Relaxed crystal structures

TmPt4 (Imma), relaxed in r2SCAN:
{"group": "Imma", "cell": {"a": 4.231, "b": 5.678, "c": 13.929}, "sites": [["Tm", "4e", 0, 0.25, 0.3939], ["Pt", "4a", 0, 0, 0], ["Pt", "4e", 0, 0.25, 0.6048], ["Pt", "8h", 0, 0.0123, 0.8061]]}

HfPt4 (P4/m), relaxed in r2SCAN:
{"group": "P4/m", "cell": {"a": 8.939, "c": 3.992}, "sites": [["Hf", "4j", 0.198, 0.3985, 0], ["Pt", "1a", 0, 0, 0], ["Pt", "1c", 0.5, 0.5, 0], ["Pt", "4j", 0.3021, 0.1009, 0], ["Pt", "2f", 0, 0.5, 0.5], ["Pt", "4k", 0.1001, 0.2017, 0.5], ["Pt", "4k", 0.3991, 0.3006, 0.5]]}

VPt4 (I4/m), relaxed in PBEsol:
{"group": "I4/m", "cell": {"a": 6.146, "c": 3.845}, "sites": [["V", "2a", 0, 0, 0], ["Pt", "8h", 0.2054, 0.3977, 0]]}

Pt4B (P-3m1), relaxed in r2SCAN:
{"group": "P-3m1", "cell": {"a": 2.856, "c": 19.484}, "sites": [["Pt", "2d", "1/3", "2/3", 0.0628], ["B", "2d", "2/3", "1/3", 0.1357], ["Pt", "2d", "1/3", "2/3", 0.2086], ["Pt", "2c", 0, 0, 0.329], ["Pt", "2d", "2/3", "1/3", 0.4433]]}

Pt4Sb (I4/m), relaxed in PBEsol:
{"group": "I4/m", "cell": {"a": 6.184, "c": 4.227}, "sites": [["Sb", "2a", 0, 0, 0], ["Pt", "8h", 0.1929, 0.3938, 0]]}

Pt4Sn (P4/m), relaxed in PBEsol:
{"group": "P4/m", "cell": {"a": 8.912, "c": 3.995}, "sites": [["Sn", "4j", 0.1969, 0.3977, 0], ["Pt", "1a", 0, 0, 0], ["Pt", "1c", 0.5, 0.5, 0], ["Pt", "4j", 0.298, 0.1008, 0], ["Pt", "2f", 0, 0.5, 0.5], ["Pt", "4k", 0.0985, 0.1979, 0.5], ["Pt", "4k", 0.401, 0.2997, 0.5]]}

Pt4Al (P4/m), relaxed in PBEsol:
{"group": "P4/m", "cell": {"a": 8.69, "c": 3.884}, "sites": [["Al", "4j", 0.1984, 0.3982, 0], ["Pt", "1a", 0, 0, 0], ["Pt", "1c", 0.5, 0.5, 0], ["Pt", "4j", 0.3043, 0.1027, 0], ["Pt", "2f", 0, 0.5, 0.5], ["Pt", "4k", 0.102, 0.2036, 0.5], ["Pt", "4k", 0.4019, 0.301, 0.5]]}

ScPt4 (P4/m), relaxed in r2SCAN:
{"group": "P4/m", "cell": {"a": 8.887, "c": 3.974}, "sites": [["Sc", "4j", 0.199, 0.4007, 0], ["Pt", "1a", 0, 0, 0], ["Pt", "1c", 0.5, 0.5, 0], ["Pt", "4j", 0.2992, 0.1003, 0], ["Pt", "2f", 0, 0.5, 0.5], ["Pt", "4k", 0.0996, 0.1989, 0.5], ["Pt", "4k", 0.3987, 0.3006, 0.5]]}

Pt4Sn (P4/m), relaxed in r2SCAN:
{"group": "P4/m", "cell": {"a": 8.956, "c": 4.014}, "sites": [["Sn", "4j", 0.1967, 0.3971, 0], ["Pt", "1a", 0, 0, 0], ["Pt", "1c", 0.5, 0.5, 0], ["Pt", "4j", 0.2988, 0.1011, 0], ["Pt", "2f", 0, 0.5, 0.5], ["Pt", "4k", 0.0988, 0.1984, 0.5], ["Pt", "4k", 0.4017, 0.2996, 0.5]]}

Pt4Pb (P4/m), relaxed in PBEsol:
{"group": "P4/m", "cell": {"a": 9.03, "c": 4.043}, "sites": [["Pb", "4j", 0.1963, 0.3992, 0], ["Pt", "1a", 0, 0, 0], ["Pt", "1c", 0.5, 0.5, 0], ["Pt", "4j", 0.292, 0.0996, 0], ["Pt", "2f", 0, 0.5, 0.5], ["Pt", "4k", 0.0956, 0.1932, 0.5], ["Pt", "4k", 0.3999, 0.2992, 0.5]]}

Pt4In (P4/m), relaxed in r2SCAN:
{"group": "P4/m", "cell": {"a": 8.936, "c": 4.009}, "sites": [["In", "4j", 0.1981, 0.4001, 0], ["Pt", "1a", 0, 0, 0], ["Pt", "1c", 0.5, 0.5, 0], ["Pt", "4j", 0.2971, 0.1004, 0], ["Pt", "2f", 0, 0.5, 0.5], ["Pt", "4k", 0.0976, 0.197, 0.5], ["Pt", "4k", 0.3989, 0.3005, 0.5]]}

Pt4In (P4/mmm), relaxed in r2SCAN:
{"group": "P4/mmm", "cell": {"a": 4.004, "c": 19.957}, "sites": [["In", "2g", 0, 0, 0.1983], ["In", "2g", 0, 0, 0.3997], ["Pt", "1a", 0, 0, 0], ["Pt", "1c", 0.5, 0.5, 0], ["Pt", "2e", 0, 0.5, 0.5], ["Pt", "2h", 0.5, 0.5, 0.1974], ["Pt", "2h", 0.5, 0.5, 0.3987], ["Pt", "4i", 0, 0.5, 0.0979], ["Pt", "4i", 0, 0.5, 0.2983]]}

Pt4In (Cmmm), relaxed in r2SCAN:
{"group": "Cmmm", "cell": {"a": 4.021, "b": 19.978, "c": 3.981}, "sites": [["In", "4i", 0, 0.101, 0], ["Pt", "2b", 0.5, 0, 0], ["Pt", "2d", 0, 0, 0.5], ["Pt", "4j", 0, 0.3999, 0.5], ["Pt", "4i", 0, 0.3004, 0], ["Pt", "4j", 0, 0.2017, 0.5]]}

Pt4Sn (Cmmm), relaxed in r2SCAN:
{"group": "Cmmm", "cell": {"a": 4.045, "b": 19.962, "c": 3.988}, "sites": [["Sn", "4i", 0, 0.1023, 0], ["Pt", "2b", 0.5, 0, 0], ["Pt", "2d", 0, 0, 0.5], ["Pt", "4j", 0, 0.4001, 0.5], ["Pt", "4i", 0, 0.3017, 0], ["Pt", "4j", 0, 0.2017, 0.5]]}
